Relaxed structures: Fm-3m SrO(100) on P2/c ScNbO4(110)

6 cells of SrO(100) on 2 of ScNbO4(110), with [001] along [001]; the film is strained by −1.0% and −3.8% in the plane and +1.5% along its normal. The learned potential PET-MAD placed the film on the substrate, for up to three pairs of terminations. DFT then relaxed up to 6 Å on each side of the interface, with the rest of the substrate held and the rest of the film rigid, and the same atoms of each slab alone.

The interface (20 Nb, 122 O, 20 Sc and 42 Sr atoms), relaxed in r2SCAN+rVV10:
204
Lattice="5.0889 0 0 -0.1925 14.8834 0 0 0 50.4" pbc="T T F"
O 3.832 0.839 7.066
O 4.315 4.289 7.122
O 3.736 8.281 7.066
O 4.219 11.731 7.122
Sc 4.082 6.288 7.703
Sc 3.986 13.73 7.703
Nb 3.822 2.581 7.798
Nb 3.726 10.023 7.798
O 2.097 2.981 8.191
O 2.001 10.422 8.191
O 0.758 6.882 8.3
O 0.661 14.324 8.3
O 4.709 2.303 9.439
O 3.103 5.982 9.433
O 4.613 9.745 9.439
O 3.006 13.424 9.433
Nb 1.427 6.907 10.014
Nb 1.331 14.349 10.014
Sc 1.402 3.164 10.065
Sc 1.306 10.605 10.065
O 2.261 1.176 10.265
O 0.499 4.988 10.3
O 2.165 8.617 10.265
O 0.403 12.43 10.3
O 3.152 3.673 11.139
O 4.894 7.287 11.09
O 3.056 11.114 11.139
O 4.798 14.729 11.09
Sc 3.98 1.618 11.358
Nb 3.972 5.343 11.367
Sc 3.884 9.06 11.358
Nb 3.876 12.784 11.367
O 2.365 6.351 11.873
O 2.268 13.793 11.873
O 0.609 2.643 11.993
O 0.513 10.085 11.993
O 4.734 5.283 13.079
O 4.638 12.725 13.079
O 3.023 1.581 13.174
O 2.926 9.023 13.174
Nb 1.417 2.604 13.688
Sc 1.369 6.321 13.692
Nb 1.32 10.046 13.688
Sc 1.272 13.763 13.692
O 0.478 0.673 13.945
O 2.19 4.303 13.911
O 0.382 8.115 13.945
O 2.094 11.745 13.911
O 4.899 2.946 14.781
O 3.091 6.758 14.815
O 4.803 10.388 14.781
O 2.995 14.199 14.815
Nb 3.961 1.015 15.038
Sc 3.913 4.74 15.035
Nb 3.865 8.456 15.038
Sc 3.817 12.181 15.035
O 2.355 2.038 15.553
O 0.547 5.778 15.647
O 2.259 9.48 15.553
O 0.451 13.219 15.647
O 4.734 0.959 16.751
O 2.926 4.699 16.846
O 4.638 8.401 16.751
O 2.83 12.14 16.846
Sc 1.369 1.997 17.363
Nb 1.32 5.722 17.36
Sc 1.272 9.439 17.363
Nb 1.224 13.164 17.36
O 0.382 3.791 17.617
O 2.094 7.421 17.583
O 0.286 11.232 17.617
O 1.998 14.863 17.583
O 3.091 2.433 18.487
O 4.803 6.064 18.453
O 2.995 9.875 18.487
O 4.707 13.505 18.453
Sc 3.913 0.416 18.706
Nb 3.865 4.132 18.71
Sc 3.817 7.857 18.706
Nb 3.769 11.574 18.71
O 2.259 5.156 19.224
O 2.162 12.597 19.224
O 0.547 1.454 19.319
O 0.451 8.895 19.319
O 4.593 4.09 20.418
O 4.573 11.498 20.445
O 2.955 0.38 20.529
O 2.841 7.801 20.484
Nb 1.328 1.427 21.036
Sc 1.214 5.119 20.954
Nb 1.301 8.91 20.989
Sc 1.201 12.509 21.134
O 2.087 3.127 21.191
O 2.1 10.569 21.225
O 0.304 6.94 21.261
O 0.236 14.334 21.424
O 4.831 1.797 22.116
O 2.816 5.549 22.249
Nb 3.795 7.179 22.347
O 4.941 9.135 22.332
O 2.932 12.989 22.251
Sc 3.779 3.525 22.367
Nb 3.657 14.722 22.389
Sc 3.816 10.981 22.55
O 0.355 4.626 22.807
O 2.403 8.472 22.811
O 2.254 0.942 22.853
O 0.452 11.809 23.118
O 4.485 7.019 24.032
O 4.354 0.099 24.161
O 2.893 3.594 24.206
Sc 0.986 8.214 24.193
Nb 1.479 4.844 24.32
Sc 1.212 0.44 24.546
O 3.055 11.155 24.491
Nb 1.337 11.608 24.928
O 1.937 6.553 24.959
O 1.394 13.503 25.092
O 0.598 9.789 25.191
O 0.404 4.107 25.527
O 1.332 1.367 26.226
Sr 3.801 2.209 26.212
O 1.235 11.598 26.907
Sr 3.624 6.5 27.28
Sr 3.742 11.449 27.443
Sr 1.188 14.079 27.56
Sr 1.097 8.915 27.659
O 3.74 13.831 27.739
O 3.55 3.986 27.759
Sr 1.102 4.127 27.848
O 3.614 8.967 27.767
O 1.059 6.512 27.853
Sr 3.65 14.021 30.14
Sr 3.657 8.968 30.229
O 1.109 9.085 30.213
O 3.665 11.483 30.173
O 1.109 13.985 30.175
O 1.148 3.995 30.302
Sr 3.699 4.024 30.268
Sr 1.13 6.541 30.316
Sr 1.229 1.554 30.449
O 3.67 6.507 30.374
Sr 1.117 11.52 30.382
O 3.775 1.567 30.483
O 1.221 1.566 32.91
Sr 3.765 1.566 32.91
Sr 1.189 4.047 32.91
O 3.733 4.047 32.91
O 1.157 6.527 32.91
Sr 3.701 6.527 32.91
Sr 1.125 9.008 32.91
O 3.669 9.008 32.91
O 1.093 11.488 32.91
Sr 3.637 11.488 32.91
Sr 1.06 13.969 32.91
O 3.605 13.969 32.91
Sr 1.221 1.566 35.523
O 3.765 1.566 35.523
O 1.189 4.047 35.523
Sr 3.733 4.047 35.523
Sr 1.157 6.527 35.523
O 3.701 6.527 35.523
O 1.125 9.008 35.523
Sr 3.669 9.008 35.523
Sr 1.093 11.488 35.523
O 3.637 11.488 35.523
O 1.06 13.969 35.523
Sr 3.605 13.969 35.523
O 1.221 1.566 38.136
Sr 3.765 1.566 38.136
Sr 1.189 4.047 38.136
O 3.733 4.047 38.136
O 1.157 6.527 38.136
Sr 3.701 6.527 38.136
Sr 1.125 9.008 38.136
O 3.669 9.008 38.136
O 1.093 11.488 38.136
Sr 3.637 11.488 38.136
Sr 1.06 13.969 38.136
O 3.605 13.969 38.136
Sr 1.221 1.565 40.749
O 3.764 1.565 40.743
O 1.187 4.046 40.743
Sr 3.734 4.046 40.749
Sr 1.157 6.526 40.749
O 3.7 6.526 40.743
O 1.123 9.007 40.743
Sr 3.67 9.007 40.749
Sr 1.093 11.488 40.749
O 3.635 11.488 40.743
O 1.059 13.968 40.743
Sr 3.605 13.968 40.749
O 1.219 1.56 43.257
Sr 3.764 1.563 43.342
Sr 1.188 4.043 43.342
O 3.732 4.041 43.257
O 1.155 6.521 43.257
Sr 3.7 6.524 43.342
Sr 1.124 9.005 43.342
O 3.667 9.002 43.257
O 1.091 11.482 43.257
Sr 3.636 11.485 43.342
Sr 1.059 13.966 43.342
O 3.603 13.963 43.257

The strained slab of Fm-3m SrO(100) alone (42 O and 42 Sr atoms), relaxed in r2SCAN+rVV10:
84
Lattice="5.0889 0 0 -0.1925 14.8834 0 0 0 28.8" pbc="T T F"
Sr 3.776 1.544 6.603
Sr 1.2 4.024 6.602
Sr 3.712 6.505 6.603
Sr 1.136 8.985 6.603
Sr 3.648 11.466 6.602
Sr 1.071 13.947 6.602
O 1.232 1.543 6.669
O 3.745 4.024 6.669
O 1.168 6.505 6.669
O 3.68 8.985 6.669
O 1.104 11.466 6.668
O 3.616 13.946 6.668
Sr 1.232 1.545 9.187
O 3.776 1.545 9.159
O 1.2 4.025 9.159
Sr 3.744 4.026 9.186
Sr 1.168 6.506 9.187
O 3.712 6.506 9.159
O 1.136 8.986 9.159
Sr 3.68 8.987 9.186
Sr 1.104 11.467 9.186
O 3.648 11.467 9.159
O 1.072 13.947 9.159
Sr 3.616 13.947 9.186
O 1.233 1.546 11.788
Sr 3.777 1.546 11.788
Sr 1.201 4.027 11.788
O 3.745 4.027 11.788
O 1.169 6.507 11.788
Sr 3.713 6.507 11.788
Sr 1.137 8.988 11.788
O 3.681 8.988 11.788
O 1.105 11.469 11.788
Sr 3.649 11.469 11.788
Sr 1.073 13.949 11.788
O 3.617 13.949 11.788
Sr 1.233 1.546 14.401
O 3.777 1.546 14.401
O 1.201 4.027 14.401
Sr 3.745 4.027 14.401
Sr 1.169 6.507 14.401
O 3.713 6.507 14.401
O 1.137 8.988 14.401
Sr 3.681 8.988 14.401
Sr 1.105 11.469 14.401
O 3.649 11.469 14.401
O 1.073 13.949 14.401
Sr 3.617 13.949 14.401
O 1.233 1.546 17.014
Sr 3.777 1.546 17.014
Sr 1.201 4.027 17.014
O 3.745 4.027 17.014
O 1.169 6.507 17.014
Sr 3.713 6.507 17.014
Sr 1.137 8.988 17.014
O 3.681 8.988 17.014
O 1.105 11.469 17.014
Sr 3.649 11.469 17.014
Sr 1.073 13.949 17.014
O 3.617 13.949 17.014
Sr 1.233 1.545 19.627
O 3.776 1.545 19.621
O 1.199 4.026 19.621
Sr 3.746 4.026 19.627
Sr 1.169 6.506 19.627
O 3.712 6.506 19.621
O 1.135 8.987 19.621
Sr 3.682 8.987 19.627
Sr 1.105 11.468 19.627
O 3.648 11.467 19.621
O 1.071 13.948 19.621
Sr 3.617 13.948 19.627
O 1.231 1.54 22.135
O 3.744 4.021 22.135
O 1.167 6.501 22.135
O 3.68 8.982 22.135
O 1.103 11.462 22.135
O 3.615 13.943 22.135
Sr 3.776 1.543 22.22
Sr 1.2 4.023 22.22
Sr 3.712 6.504 22.22
Sr 1.136 8.984 22.22
Sr 3.648 11.465 22.22
Sr 1.071 13.946 22.22
